Relaxed point defects in KLiSc2Te4 (R-3m)

Each is one defect in a periodic cell, named by the atoms that it adds and removes. Nearby atoms may have rearranged, and its site needn't be the most stable one. Unless it was free, the lattice is the bulk crystal's, which may come from another functional.

K in place of one Te atom (K8Li7Sc14Te27, charge +3), relaxed in r2SCAN+rVV10:
56
Lattice="-10.5254 3.6461 0 -2.1051 10.9383 0 -2.1051 -1.2154 -15.0085" pbc="T T T"
Te -6.524 1.299 -12.688
Te -4.185 4.621 -12.684
Te -8.233 4.995 -12.694
Te -12.636 4.766 -12.465
Te -10.53 8.502 -12.546
Te -6.226 8.555 -12.47
Te -12.724 12.204 -12.461
Sc -4.544 0.175 -11.191
Sc -10.207 3.856 -11.192
Sc -4.196 6.911 -11.189
Sc -6.321 3.645 -10.867
Sc -12.574 7.227 -10.903
Sc -8.387 7.371 -10.905
Sc -10.605 10.917 -10.914
Te -4.19 2.316 -9.28
Te -8.531 2.474 -9.29
Te -10.506 6.009 -9.274
Te -6.225 6.14 -9.277
Te -12.703 9.752 -9.266
Te -8.348 9.774 -9.268
K -4.207 9.711 -8.72
Li -4.225 4.81 -7.452
Li -10.52 8.512 -7.472
Li -6.333 1.256 -7.441
Li -8.381 4.86 -7.431
Li -12.311 11.947 -7.154
Li -2.107 1.58 -7.135
Li -6.646 8.341 -7.135
Te -10.568 3.623 -5.872
Te -4.217 7.32 -5.864
Te -6.288 10.913 -5.857
Te -6.31 3.646 -5.816
Te -2.115 3.762 -5.733
Te -8.521 7.23 -5.725
Te -10.423 10.882 -5.73
Sc -8.391 2.439 -4.14
Sc -4.221 2.445 -4.122
Sc -10.594 6.062 -4.072
Sc -6.323 6.064 -4.126
Sc -2.095 6.132 -4.06
Sc -4.213 9.702 -4.134
Sc -8.379 9.687 -4.05
Te -2.144 1.17 -2.502
Te -8.45 4.869 -2.519
Te -4.214 4.881 -2.492
Te -6.285 8.474 -2.473
Te -2.065 8.562 -2.502
Te -8.398 12.16 -2.489
Te -10.532 8.516 -2.444
K -2.123 3.522 -0.126
K -10.529 3.672 -0.063
K -6.413 3.704 -0.129
K -4.079 7.35 -0.112
K -8.45 7.292 -0.039
K -6.318 10.882 -0.03
K -10.49 10.983 -0.036

K in place of one Te atom (K8Li7Sc14Te27, charge +2, atomic moments summing to 0.6 μB), relaxed in r2SCAN+rVV10:
56
Lattice="-10.5254 3.6461 0 -2.1051 10.9383 0 -2.1051 -1.2154 -15.0085" pbc="T T T"
Te -6.521 1.287 -12.698
Te -4.179 4.622 -12.688
Te -8.242 5.003 -12.702
Te -12.633 4.769 -12.466
Te -10.526 8.495 -12.544
Te -6.234 8.562 -12.478
Te -12.719 12.202 -12.465
Sc -4.54 0.177 -11.183
Sc -10.211 3.856 -11.177
Sc -4.218 6.913 -11.185
Sc -6.325 3.659 -10.876
Sc -12.583 7.241 -10.897
Sc -8.389 7.353 -10.899
Sc -10.581 10.921 -10.909
Te -4.19 2.327 -9.257
Te -8.541 2.456 -9.277
Te -12.702 9.77 -9.263
Te -8.35 9.774 -9.25
Te -10.519 6.015 -9.248
Te -6.24 6.146 -9.249
K -4.194 9.7 -8.742
Li -6.339 1.259 -7.503
Li -4.219 4.809 -7.515
Li -8.379 4.859 -7.5
Li -10.523 8.517 -7.543
Li -2.101 1.618 -7.21
Li -6.676 8.319 -7.205
Li -12.277 11.932 -7.22
Te -10.569 3.62 -5.854
Te -6.309 3.646 -5.805
Te -4.213 7.323 -5.848
Te -6.28 10.909 -5.846
Te -2.117 3.758 -5.72
Te -8.518 7.233 -5.71
Te -10.426 10.883 -5.716
Sc -8.391 2.442 -4.138
Sc -4.221 2.436 -4.119
Sc -10.593 6.056 -4.071
Sc -6.317 6.065 -4.124
Sc -2.097 6.132 -4.056
Sc -8.372 9.69 -4.052
Sc -4.211 9.7 -4.125
Te -2.141 1.167 -2.488
Te -8.449 4.871 -2.506
Te -4.215 4.874 -2.479
Te -6.289 8.472 -2.46
Te -2.061 8.563 -2.49
Te -8.4 12.158 -2.475
Te -10.527 8.518 -2.44
K -2.116 3.517 -0.101
K -6.42 3.704 -0.1
K -4.076 7.352 -0.089
K -10.525 3.669 -0.035
K -8.46 7.292 -0.012
K -6.319 10.878 -0.005
K -10.49 10.979 -0.004

K in place of one Sc atom (K8Li7Sc13Te28, charge -2), loosely relaxed in r2SCAN+rVV10:
56
Lattice="-10.5254 3.6461 0 -2.1051 10.9383 0 -2.1051 -1.2154 -15.0085" pbc="T T T"
K -4.221 2.577 -15.006
K -10.643 5.98 -15.007
K -12.499 9.672 -15.004
Te -6.304 1.203 -12.611
Te -12.666 4.84 -12.576
Te -8.419 4.85 -12.607
Te -4.204 4.899 -12.587
Te -10.491 8.479 -12.601
Te -6.312 8.502 -12.582
Te -12.632 12.156 -12.602
Sc -6.308 3.643 -10.953
Sc -12.622 7.302 -10.951
Sc -10.512 10.928 -10.96
Sc -10.523 3.651 -10.941
Sc -8.411 7.275 -10.937
Sc -4.195 7.305 -10.924
Sc -6.332 10.927 -10.922
Te -8.409 2.426 -9.308
Te -4.202 2.44 -9.301
Te -10.526 6.082 -9.297
Te -6.307 6.07 -9.293
Te -12.603 9.725 -9.299
Te -8.427 9.707 -9.292
Te -4.202 9.73 -9.274
Li -6.441 1.288 -7.431
Li -4.206 4.705 -7.427
Li -8.289 4.948 -7.422
Li -10.528 8.5 -7.419
Li -2.084 1.146 -7.311
Li -6.245 8.553 -7.302
Li -12.691 12.189 -7.319
Te -10.296 3.768 -5.897
Te -4.216 7.026 -5.899
Te -6.525 11.077 -5.908
Te -2.073 3.616 -5.767
Te -8.412 7.342 -5.766
Te -10.576 10.918 -5.77
Te -6.322 3.641 -5.72
Sc -8.448 2.401 -4.082
Sc -4.18 2.411 -4.095
Sc -10.537 6.05 -4.081
Sc -6.316 6.11 -4.084
Sc -2.123 6.1 -4.071
Sc -8.393 9.732 -4.087
K -4.211 9.721 -4.134
Te -8.432 4.808 -2.457
Te -4.237 4.894 -2.458
Te -10.517 8.513 -2.487
Te -8.371 12.165 -2.453
Te -2.093 1.438 -2.333
Te -6.513 8.409 -2.331
Te -12.456 12.034 -2.324
K -6.307 3.642 -0.051
K -4.227 7.326 -0.067
K -6.268 10.922 -0.072
K -2.135 10.914 -0.067

K in place of one Sc atom (K8Li7Sc13Te28, charge -1, atomic moments summing to 0.6 μB), loosely relaxed in r2SCAN+rVV10:
56
Lattice="-10.5254 3.6461 0 -2.1051 10.9383 0 -2.1051 -1.2154 -15.0085" pbc="T T T"
K -4.208 2.568 -14.964
K -10.627 5.991 -14.973
K -12.503 9.686 -14.96
Te -6.312 1.206 -12.587
Te -12.664 4.84 -12.557
Te -8.421 4.851 -12.586
Te -4.213 4.9 -12.561
Te -10.497 8.48 -12.574
Te -6.313 8.503 -12.565
Te -12.636 12.159 -12.579
Sc -6.317 3.642 -10.935
Sc -10.526 3.653 -10.927
Sc -12.629 7.301 -10.937
Sc -8.412 7.275 -10.926
Sc -4.203 7.306 -10.911
Sc -10.519 10.93 -10.944
Sc -6.337 10.927 -10.914
Te -8.42 2.426 -9.287
Te -4.208 2.436 -9.284
Te -10.53 6.085 -9.281
Te -6.313 6.071 -9.273
Te -12.612 9.726 -9.282
Te -8.432 9.706 -9.273
Te -4.209 9.731 -9.255
Li -4.227 4.732 -7.508
Li -8.333 4.925 -7.509
Li -10.543 8.496 -7.511
Li -8.537 12.19 -7.52
Li -2.11 1.151 -7.405
Li -6.271 8.555 -7.402
Li -12.707 12.175 -7.401
Te -10.301 3.772 -5.895
Te -4.216 7.016 -5.895
Te -6.531 11.093 -5.891
Te -2.078 3.617 -5.771
Te -8.406 7.338 -5.759
Te -10.555 10.916 -5.774
Te -6.318 3.621 -5.728
Sc -8.438 2.408 -4.099
Sc -4.177 2.423 -4.082
Sc -10.521 6.057 -4.093
Sc -6.307 6.104 -4.08
Sc -2.116 6.082 -4.1
Sc -8.381 9.733 -4.081
K -4.205 9.723 -4.139
Te -8.421 4.815 -2.454
Te -10.506 8.537 -2.471
Te -4.213 4.885 -2.444
Te -8.374 12.171 -2.44
Te -2.076 1.452 -2.331
Te -6.487 8.402 -2.327
Te -12.435 12.019 -2.34
K -6.3 3.65 -0.018
K -4.209 7.325 -0.036
K -6.263 10.927 -0.045
K -2.125 10.906 -0.042

Li in place of one Te atom (K7Li8Sc14Te27, charge +1), loosely relaxed in r2SCAN+rVV10:
56
Lattice="-10.5254 3.6461 0 -2.1051 10.9383 0 -2.1051 -1.2154 -15.0085" pbc="T T T"
Te -6.305 1.208 -12.6
Te -8.425 4.855 -12.587
Te -4.2 4.866 -12.592
Te -10.521 8.492 -12.6
Te -6.291 8.526 -12.569
Te -12.643 4.838 -12.546
Te -12.651 12.174 -12.547
Sc -6.313 3.649 -10.973
Sc -12.626 7.297 -10.96
Sc -8.4 7.3 -10.957
Sc -4.209 7.287 -10.96
Sc -10.515 10.931 -10.975
Sc -6.329 10.936 -10.953
Sc -10.534 3.653 -10.947
Te -8.431 2.435 -9.306
Te -4.202 2.405 -9.289
Te -10.525 6.078 -9.287
Te -6.284 6.077 -9.29
Te -8.401 9.732 -9.283
Te -12.633 9.753 -9.292
Li -2.08 1.68 -7.569
Li -6.731 8.256 -7.565
Li -10.54 8.517 -7.558
Li -12.205 11.933 -7.592
Li -6.307 1.244 -7.545
Li -8.406 4.844 -7.544
Li -4.214 4.839 -7.548
Li -4.211 9.712 -7.458
Te -10.587 3.618 -5.872
Te -4.219 7.345 -5.861
Te -6.275 10.902 -5.861
Te -6.318 3.642 -5.806
Te -2.12 3.706 -5.755
Te -8.481 7.251 -5.755
Te -10.476 10.904 -5.757
Sc -8.421 2.426 -4.148
Sc -4.215 2.432 -4.137
Sc -10.57 6.058 -4.11
Sc -6.321 6.071 -4.142
Sc -2.104 6.117 -4.105
Sc -8.392 9.693 -4.106
Sc -4.216 9.718 -4.077
Te -2.125 1.218 -2.47
Te -8.435 4.85 -2.511
Te -4.212 4.877 -2.502
Te -10.528 8.509 -2.483
Te -6.31 8.483 -2.47
Te -2.091 8.528 -2.472
Te -8.409 12.15 -2.509
K -6.325 3.644 -0.038
K -10.525 3.66 -0.021
K -2.105 3.651 -0.026
K -8.442 7.267 -0.025
K -4.2 7.296 -0.016
K -6.317 10.922 -0.023
K -10.508 10.954 -0.024

Li in place of one Te atom (K7Li8Sc14Te27, charge +3), relaxed in r2SCAN+rVV10:
56
Lattice="-10.5254 3.6461 0 -2.1051 10.9383 0 -2.1051 -1.2154 -15.0085" pbc="T T T"
Te -6.466 1.275 -12.683
Te -4.191 4.708 -12.669
Te -8.292 4.945 -12.681
Te -10.522 8.495 -12.583
Te -12.63 4.782 -12.5
Te -6.233 8.543 -12.499
Te -12.697 12.194 -12.503
Sc -4.47 0.138 -11.141
Sc -10.279 3.802 -11.135
Sc -4.191 6.996 -11.129
Sc -10.597 10.914 -10.952
Sc -6.313 3.646 -10.915
Sc -12.579 7.237 -10.944
Sc -8.386 7.361 -10.944
Te -4.198 2.352 -9.3
Te -8.485 2.463 -9.312
Te -10.493 6.038 -9.299
Te -6.25 6.111 -9.295
Te -12.68 9.727 -9.284
Te -8.385 9.769 -9.29
Li -6.333 1.256 -7.52
Li -4.221 4.826 -7.517
Li -8.388 4.855 -7.512
Li -10.526 8.517 -7.54
Li -2.098 1.702 -7.421
Li -6.763 8.282 -7.426
Li -12.219 11.918 -7.408
Li -4.224 9.723 -7.108
Te -10.58 3.616 -5.871
Te -4.217 7.338 -5.865
Te -6.278 10.905 -5.855
Te -6.315 3.647 -5.837
Te -2.114 3.743 -5.758
Te -8.507 7.232 -5.751
Te -10.439 10.887 -5.759
Sc -8.384 2.42 -4.158
Sc -4.219 2.461 -4.146
Sc -10.59 6.071 -4.098
Sc -6.338 6.059 -4.146
Sc -2.087 6.124 -4.094
Sc -8.391 9.678 -4.086
Sc -4.216 9.704 -4.008
Te -2.143 1.206 -2.491
Te -8.451 4.853 -2.54
Te -4.213 4.889 -2.518
Te -10.531 8.514 -2.471
Te -6.312 8.462 -2.466
Te -2.054 8.543 -2.492
Te -8.39 12.149 -2.521
K -2.118 3.578 -0.105
K -10.528 3.667 -0.063
K -6.386 3.678 -0.131
K -4.112 7.336 -0.097
K -8.466 7.269 -0.047
K -6.312 10.889 -0.039
K -10.475 10.974 -0.046

Li in place of one Te atom (K7Li8Sc14Te27, charge +2, atomic moments summing to 0.4 μB), relaxed in r2SCAN+rVV10:
56
Lattice="-10.5254 3.6461 0 -2.1051 10.9383 0 -2.1051 -1.2154 -15.0085" pbc="T T T"
Te -6.372 1.231 -12.629
Te -4.197 4.795 -12.621
Te -8.371 4.896 -12.625
Te -10.521 8.495 -12.588
Te -12.638 4.818 -12.534
Te -6.272 8.531 -12.541
Te -12.673 12.18 -12.541
Sc -10.414 3.723 -11.036
Sc -4.202 7.148 -11.039
Sc -10.567 10.921 -10.963
Sc -6.442 11.005 -11.036
Sc -6.32 3.649 -10.929
Sc -12.598 7.26 -10.947
Sc -8.393 7.336 -10.944
Te -8.457 2.444 -9.304
Te -4.201 2.389 -9.286
Te -10.503 6.062 -9.286
Te -6.272 6.091 -9.284
Te -12.656 9.73 -9.285
Te -8.405 9.756 -9.282
Li -6.32 1.252 -7.527
Li -2.079 1.686 -7.505
Li -8.395 4.845 -7.522
Li -4.221 4.832 -7.529
Li -6.739 8.283 -7.501
Li -10.532 8.515 -7.542
Li -12.226 11.916 -7.513
Li -4.211 9.72 -7.282
Te -10.58 3.618 -5.868
Te -4.215 7.344 -5.862
Te -6.272 10.903 -5.861
Te -6.315 3.644 -5.817
Te -2.116 3.721 -5.76
Te -8.487 7.243 -5.756
Te -10.461 10.901 -5.762
Sc -8.401 2.425 -4.154
Sc -4.215 2.446 -4.144
Sc -10.578 6.067 -4.107
Sc -6.327 6.065 -4.145
Sc -2.095 6.119 -4.102
Sc -8.39 9.688 -4.103
Sc -4.216 9.71 -4.051
Te -2.132 1.207 -2.487
Te -8.446 4.855 -2.531
Te -4.212 4.881 -2.511
Te -10.527 8.514 -2.479
Te -6.311 8.474 -2.472
Te -2.075 8.536 -2.488
Te -8.398 12.15 -2.519
K -2.106 3.606 -0.071
K -6.365 3.663 -0.091
K -4.152 7.321 -0.058
K -10.525 3.665 -0.046
K -8.458 7.266 -0.039
K -6.315 10.903 -0.033
K -10.491 10.967 -0.037

Sc in place of one Te atom (K7Li7Sc15Te27, charge +1, atomic moments summing to 1.6 μB), loosely relaxed in r2SCAN+rVV10:
56
Lattice="-10.5254 3.6461 0 -2.1051 10.9383 0 -2.1051 -1.2154 -15.0085" pbc="T T T"
Te -12.601 12.115 -12.653
Te -6.298 1.237 -12.621
Te -12.655 4.865 -12.63
Te -8.443 4.864 -12.624
Te -4.197 4.865 -12.627
Te -10.504 8.498 -12.595
Sc -6.326 8.517 -11.566
Sc -10.554 3.578 -11.006
Sc -6.356 3.701 -10.976
Sc -12.619 7.286 -10.973
Sc -10.46 10.96 -10.963
Sc -4.215 0.464 -10.79
Sc -8.806 7.061 -10.772
Sc -3.813 7.078 -10.833
Te -6.31 6.215 -9.457
Te -4.322 9.643 -9.463
Te -8.302 9.673 -9.435
Te -8.426 2.441 -9.294
Te -12.393 9.635 -9.151
Te -4.255 2.713 -9.143
Te -10.744 5.884 -9.145
Li -6.336 1.227 -7.493
Li -8.414 4.836 -7.484
Li -6.322 8.502 -7.453
Li -12.621 12.173 -7.508
Li -2.212 1.174 -7.383
Li -4.185 4.984 -7.403
Li -10.462 8.449 -7.397
Te -10.544 3.629 -5.787
Te -2.114 3.644 -5.759
Te -6.326 3.658 -5.787
Te -8.418 7.277 -5.795
Te -4.21 7.314 -5.795
Te -10.518 10.937 -5.787
Te -6.335 10.931 -5.791
Sc -8.424 2.432 -4.118
Sc -4.22 2.436 -4.114
Sc -10.53 6.063 -4.118
Sc -6.314 6.079 -4.116
Sc -2.103 6.085 -4.12
Sc -8.427 9.72 -4.115
Sc -4.215 9.727 -4.106
Te -2.107 1.219 -2.481
Te -8.421 4.861 -2.481
Te -4.207 4.877 -2.482
Te -10.527 8.503 -2.498
Te -6.316 8.511 -2.48
Te -2.098 8.513 -2.482
Te -8.42 12.155 -2.479
K -6.299 3.655 -0.07
K -2.109 3.654 -0.067
K -8.43 7.301 -0.063
K -10.508 10.906 -0.07
K -4.207 7.352 -0.032
K -6.274 10.925 -0.034
K -2.145 10.911 -0.035

Sc in place of one Te atom (K7Li7Sc15Te27, charge +3, atomic moments summing to 1.1 μB), loosely relaxed in r2SCAN+rVV10:
56
Lattice="-10.5254 3.6461 0 -2.1051 10.9383 0 -2.1051 -1.2154 -15.0085" pbc="T T T"
Te -6.382 1.233 -12.617
Te -4.197 4.788 -12.608
Te -8.361 4.895 -12.611
Te -10.524 8.496 -12.577
Te -12.638 4.812 -12.513
Te -6.266 8.536 -12.513
Te -12.679 12.189 -12.515
Sc -10.402 3.736 -11.036
Sc -4.199 7.136 -11.04
Sc -10.573 10.92 -10.963
Sc -6.457 11.01 -11.042
Sc -6.316 3.644 -10.933
Sc -12.596 7.258 -10.949
Sc -8.399 7.338 -10.948
Te -4.2 2.367 -9.275
Te -8.466 2.453 -9.291
Te -10.499 6.063 -9.274
Te -6.26 6.093 -9.277
Te -12.664 9.725 -9.271
Te -8.406 9.764 -9.273
Li -6.374 1.289 -7.557
Li -4.232 4.758 -7.555
Li -6.976 8.15 -7.564
Li -12.007 11.779 -7.566
Li -2.073 1.93 -7.539
Li -8.333 4.868 -7.546
Li -10.537 8.518 -7.525
Sc -4.238 9.713 -7.342
Te -10.555 3.651 -5.895
Te -4.219 7.293 -5.886
Te -6.324 10.931 -5.883
Te -6.306 3.634 -5.789
Te -2.113 3.774 -5.695
Te -8.526 7.215 -5.692
Te -10.416 10.882 -5.698
Sc -8.355 2.396 -4.097
Sc -4.198 2.498 -4.079
Sc -6.366 6.049 -4.097
Sc -4.21 9.712 -4.113
Sc -10.612 6.076 -4.034
Sc -2.06 6.147 -4.029
Sc -8.386 9.643 -4.028
Te -2.147 1.2 -2.465
Te -8.456 4.839 -2.504
Te -4.212 4.91 -2.484
Te -6.293 8.463 -2.461
Te -2.07 8.561 -2.476
Te -8.373 12.136 -2.491
Te -10.529 8.513 -2.421
K -6.357 3.659 -0.071
K -0.014 0.022 -0.027
K -2.121 3.604 -0.045
K -8.439 7.26 -0.016
K -4.145 7.339 -0.039
K -6.307 10.886 -0.014
K -10.49 10.984 -0.014

Sc in place of one Te atom (K7Li7Sc15Te27, charge +5), relaxed in r2SCAN+rVV10:
56
Lattice="-10.5254 3.6461 0 -2.1051 10.9383 0 -2.1051 -1.2154 -15.0085" pbc="T T T"
K -10.558 6.034 -14.998
K -8.413 9.655 -14.998
K -12.562 9.779 -14.997
Te -6.483 1.279 -12.661
Te -8.279 4.957 -12.656
Te -4.195 4.696 -12.649
Te -10.527 8.497 -12.558
Te -12.648 4.783 -12.485
Te -6.242 8.55 -12.478
Te -12.71 12.208 -12.494
Sc -4.48 0.136 -11.151
Sc -10.292 3.815 -11.152
Sc -4.19 7.008 -11.146
Sc -10.614 10.921 -10.959
Sc -6.321 3.649 -10.913
Sc -12.583 7.23 -10.945
Sc -8.394 7.366 -10.943
Te -4.206 2.327 -9.28
Te -8.527 2.484 -9.291
Te -10.492 6.032 -9.278
Te -6.226 6.138 -9.274
Te -12.702 9.721 -9.272
Te -8.401 9.793 -9.28
Li -6.418 1.321 -7.607
Li -4.236 4.722 -7.607
Li -8.292 4.889 -7.594
Li -7.03 8.174 -7.555
Li -10.532 8.511 -7.56
Li -2.08 1.953 -7.529
Li -11.989 11.731 -7.546
Sc -4.217 9.695 -7.235
Te -10.61 3.61 -5.868
Te -6.248 10.873 -5.864
Te -6.302 3.642 -5.814
Te -4.195 7.357 -5.849
Te -2.113 3.797 -5.705
Te -8.535 7.187 -5.695
Te -10.381 10.876 -5.701
Sc -8.295 2.375 -4.093
Sc -4.205 2.559 -4.082
Sc -6.412 6.008 -4.08
Sc -10.613 6.118 -4.023
Sc -2.015 6.127 -4.014
Sc -8.41 9.62 -4.018
Sc -4.201 9.704 -3.882
Te -2.162 1.224 -2.473
Te -8.49 4.823 -2.512
Te -4.206 4.937 -2.493
Te -6.307 8.435 -2.452
Te -8.337 12.124 -2.505
Te -12.541 12.202 -2.468
Te -10.524 8.511 -2.389
K -2.139 3.569 -0.053
K -6.387 3.685 -0.104
K -0.026 0.026 -0.016
K -4.093 7.36 -0.048

Sc in place of one Te atom (K7Li7Sc15Te27, charge +2, atomic moments summing to 0.7 μB), relaxed in r2SCAN+rVV10:
56
Lattice="-10.5254 3.6461 0 -2.1051 10.9383 0 -2.1051 -1.2154 -15.0085" pbc="T T T"
Te -6.308 1.197 -12.575
Te -8.434 4.85 -12.56
Te -4.205 4.869 -12.565
Te -10.523 8.494 -12.584
Te -12.642 4.841 -12.527
Te -6.297 8.52 -12.537
Te -12.662 12.181 -12.534
Sc -6.322 3.645 -10.959
Sc -12.62 7.29 -10.954
Sc -10.538 10.928 -10.974
Sc -10.545 3.654 -10.929
Sc -8.408 7.303 -10.948
Sc -4.208 7.29 -10.944
Sc -6.326 10.932 -10.94
Te -8.446 2.438 -9.285
Te -4.206 2.393 -9.27
Te -10.517 6.081 -9.261
Te -6.274 6.075 -9.271
Te -12.644 9.738 -9.269
Te -8.419 9.746 -9.266
Li -6.364 1.281 -7.589
Li -2.09 1.921 -7.574
Li -4.221 4.772 -7.588
Li -8.348 4.863 -7.583
Li -6.952 8.153 -7.6
Li -10.541 8.519 -7.555
Li -12.004 11.79 -7.599
Sc -4.23 9.714 -7.481
Te -10.561 3.645 -5.904
Te -4.214 7.31 -5.896
Te -6.303 10.925 -5.897
Te -6.307 3.632 -5.786
Te -2.109 3.762 -5.696
Te -8.51 7.22 -5.699
Te -10.426 10.886 -5.701
Sc -8.374 2.402 -4.104
Sc -4.196 2.482 -4.091
Sc -6.351 6.055 -4.111
Sc -4.203 9.717 -4.139
Sc -10.599 6.065 -4.049
Sc -2.067 6.147 -4.042
Sc -8.379 9.65 -4.049
Te -2.14 1.203 -2.46
Te -8.442 4.838 -2.499
Te -4.21 4.901 -2.489
Te -6.288 8.472 -2.466
Te -2.087 8.555 -2.466
Te -8.381 12.137 -2.498
Te -10.522 8.51 -2.436
K -0.012 0.023 -0.005
K -6.327 3.639 -0.029
K -2.113 3.642 -0.009
K -8.433 7.256 -0.007
K -4.188 7.311 -0.001
K -6.311 10.9 -0.008
K -10.505 10.976 -0.005

Sc in place of one Te atom (K7Li7Sc15Te27, charge +4, atomic moments summing to 0.4 μB), relaxed in r2SCAN+rVV10:
56
Lattice="-10.5254 3.6461 0 -2.1051 10.9383 0 -2.1051 -1.2154 -15.0085" pbc="T T T"
K -10.551 6.034 -15
K -8.415 9.672 -14.999
K -12.583 9.772 -14.999
Te -6.388 1.241 -12.61
Te -4.199 4.791 -12.6
Te -8.362 4.9 -12.606
Te -10.526 8.496 -12.57
Te -12.643 4.812 -12.506
Te -6.267 8.538 -12.504
Te -12.689 12.196 -12.513
Sc -10.401 3.743 -11.042
Sc -4.199 7.136 -11.043
Sc -10.581 10.926 -10.968
Sc -6.466 11.015 -11.044
Sc -6.319 3.651 -10.931
Sc -12.599 7.258 -10.949
Sc -8.401 7.341 -10.946
Te -4.207 2.367 -9.272
Te -8.477 2.461 -9.29
Te -10.5 6.063 -9.274
Te -6.254 6.106 -9.272
Te -12.671 9.726 -9.27
Te -8.418 9.775 -9.275
Li -6.389 1.299 -7.604
Li -2.075 1.947 -7.571
Li -4.228 4.752 -7.607
Li -8.322 4.873 -7.599
Li -7.021 8.161 -7.596
Li -10.536 8.516 -7.558
Li -11.984 11.752 -7.587
Sc -4.22 9.697 -7.372
Te -10.61 3.609 -5.888
Te -4.202 7.36 -5.87
Te -6.25 10.875 -5.88
Te -6.309 3.638 -5.808
Te -2.112 3.779 -5.706
Te -8.527 7.195 -5.698
Te -10.4 10.88 -5.704
Sc -8.322 2.382 -4.099
Sc -4.207 2.533 -4.094
Sc -6.391 6.02 -4.094
Sc -10.605 6.103 -4.034
Sc -2.036 6.128 -4.034
Sc -8.401 9.633 -4.039
Sc -4.207 9.709 -3.94
Te -2.156 1.221 -2.471
Te -8.47 4.825 -2.508
Te -4.206 4.922 -2.495
Te -6.303 8.447 -2.459
Te -2.045 8.549 -2.47
Te -8.35 12.128 -2.507
Te -10.523 8.513 -2.411
K -6.358 3.661 -0.062
K -0.022 0.024 -0.006
K -2.127 3.61 -0.022
K -4.141 7.334 -0.013

Sc in place of one K atom (K6Li7Sc15Te28, charge +2), relaxed in r2SCAN+rVV10:
56
Lattice="-10.5254 3.6461 0 -2.1051 10.9383 0 -2.1051 -1.2154 -15.0085" pbc="T T T"
Sc -12.625 2.439 -14.993
K -8.505 9.733 -15.007
Te -12.635 4.707 -12.855
Te -6.2 8.577 -12.834
Te -12.764 12.222 -12.85
Te -6.321 1.228 -12.591
Te -8.414 4.856 -12.594
Te -4.226 4.85 -12.592
Te -10.534 8.507 -12.593
Sc -10.536 3.64 -11.019
Sc -12.648 7.327 -10.979
Sc -8.437 7.27 -10.988
Sc -4.214 7.302 -11.018
Sc -10.493 10.937 -10.981
Sc -6.309 10.936 -11.017
Sc -6.319 3.648 -10.928
Te -10.545 6.064 -9.355
Te -4.21 9.724 -9.352
Te -8.466 2.415 -9.318
Te -4.171 2.408 -9.321
Te -6.311 6.131 -9.321
Te -8.399 9.714 -9.346
Te -12.627 9.75 -9.348
Li -6.318 1.218 -7.502
Li -2.094 1.204 -7.504
Li -8.443 4.857 -7.524
Li -4.203 4.882 -7.505
Li -10.541 8.486 -7.497
Li -6.301 8.513 -7.479
Li -12.648 12.171 -7.504
Te -10.53 3.649 -5.662
Te -2.114 3.627 -5.66
Te -6.343 3.656 -5.664
Te -8.431 7.24 -5.689
Te -4.197 7.307 -5.663
Te -10.57 10.963 -5.694
Te -6.276 10.958 -5.697
Sc -8.421 9.725 -4.085
Sc -8.433 2.433 -3.994
Sc -4.243 2.434 -4.027
Sc -10.53 6.069 -3.991
Sc -6.302 6.102 -4.028
Sc -2.093 6.058 -4.025
Sc -4.204 9.732 -3.996
Te -4.21 4.867 -2.422
Te -10.515 8.522 -2.422
Te -6.326 8.514 -2.422
Te -8.418 12.144 -2.421
Te -1.982 1.149 -2.171
Te -8.548 4.788 -2.167
Te -2.106 8.656 -2.173
K -6.23 3.636 -0.008
K -2.141 3.726 -0.009
K -4.262 7.23 -0.007
K -8.371 7.362 -0.002
K -10.497 10.862 -0.002

Sc in place of one Li atom (K7Li6Sc15Te28, charge +2), relaxed in r2SCAN+rVV10:
56
Lattice="-10.5254 3.6461 0 -2.1051 10.9383 0 -2.1051 -1.2154 -15.0085" pbc="T T T"
K -4.207 2.422 -15.002
K -10.516 6.079 -15.002
Te -6.315 8.506 -12.551
Te -12.643 12.178 -12.55
Te -6.332 1.191 -12.546
Te -4.218 4.846 -12.546
Te -12.617 4.853 -12.546
Te -8.397 4.859 -12.547
Te -10.53 8.518 -12.544
Sc -8.436 7.291 -10.95
Sc -4.194 7.278 -10.95
Sc -6.297 3.592 -10.927
Sc -10.483 3.687 -10.923
Sc -12.625 7.29 -10.904
Sc -10.58 10.955 -10.927
Sc -6.306 10.957 -10.948
Te -8.414 2.436 -9.248
Te -4.204 2.417 -9.242
Te -10.505 6.082 -9.24
Te -6.31 6.109 -9.214
Te -12.637 9.733 -9.241
Te -8.39 9.711 -9.211
Te -4.235 9.706 -9.212
Li -6.372 1.252 -7.499
Li -2.081 1.251 -7.507
Li -8.454 4.816 -7.498
Li -4.183 4.79 -7.52
Li -10.575 8.512 -7.506
Sc -6.311 8.505 -7.505
Li -12.546 12.138 -7.511
Te -10.539 3.639 -5.773
Te -2.103 3.646 -5.767
Te -6.315 3.656 -5.773
Te -8.394 7.307 -5.797
Te -4.232 7.303 -5.8
Te -10.512 10.927 -5.771
Te -6.313 10.903 -5.798
Sc -8.418 2.433 -4.108
Sc -4.219 2.484 -4.089
Sc -10.565 6.036 -4.09
Sc -6.318 6.056 -4.068
Sc -2.047 6.062 -4.086
Sc -8.429 9.737 -4.062
Sc -4.187 9.724 -4.061
Te -2.122 1.219 -2.464
Te -8.429 4.869 -2.471
Te -4.187 4.884 -2.468
Te -10.509 8.485 -2.466
Te -6.31 8.505 -2.461
Te -2.093 8.499 -2.467
Te -8.404 12.169 -2.47
K -6.313 3.656 -0.013
K -4.2 7.298 -0.002
K -10.521 10.939 -0.003
K -6.317 10.932 -0.003
K -2.11 10.937 -0.013
